Relaxed structures: Fm-3m Ca(100) on I4/mmm Y2BiO2(001)

1 cell of Ca(100) on 1 of Y2BiO2(001), with [01-1] along [010]; the film is strained by −1.8% and −1.8% in the plane and +2.2% along its normal. The learned potential PET-MAD placed the film on the substrate, for up to three pairs of terminations. DFT then relaxed up to 6 Å on each side of the interface, with the rest of the substrate held and the rest of the film rigid, and the same atoms of each slab alone.

The interface (Bi2Ca5O4Y4), relaxed in r2SCAN+rVV10:
15
Lattice="3.8552 0 0 0 3.8552 0 0 0 38.4" pbc="T T F"
Y 1.924 1.931 7.216
O 1.926 0.003 8.187
O 3.852 1.931 8.184
Y 3.85 0.001 9.412
Bi 1.928 1.928 11.473
Y 0.001 0.004 13.655
O 1.928 0.004 14.763
O 0 1.931 14.763
Y 1.928 1.932 15.859
Bi 0.002 0.008 18.056
Ca 1.93 1.937 19.745
Ca 0.003 0.012 22.733
Ca 1.931 1.94 25.612
Ca 0.002 0.01 28.445
Ca 1.93 1.935 31.218

The strained slab of Fm-3m Ca(100) alone (Ca5), relaxed in r2SCAN+rVV10:
5
Lattice="3.8552 0 0 0 3.8552 0 0 0 25.6" pbc="T T F"
Ca 1.931 1.936 7.208
Ca 0.004 0.012 9.96
Ca 1.935 1.944 12.786
Ca 0.006 0.013 15.619
Ca 1.934 1.938 18.392

The interface (Bi2Ca5O4Y4), relaxed in r2SCAN+rVV10:
15
Lattice="3.8552 0 0 0 3.8552 0 0 0 40.32" pbc="T T F"
Bi 3.847 3.854 7.416
Y 1.917 1.928 9.88
O 1.919 0.001 10.999
O 3.847 1.929 10.999
Y 3.845 0.002 12.087
Bi 1.928 1.928 14.296
Y 3.854 0.006 16.446
O 1.926 0.006 17.605
O 3.854 1.933 17.605
Y 1.926 1.934 18.635
Ca 3.853 0.015 21.75
Ca 1.925 1.946 24.532
Ca 3.853 0.021 27.317
Ca 1.924 1.945 30.15
Ca 3.852 0.015 32.923
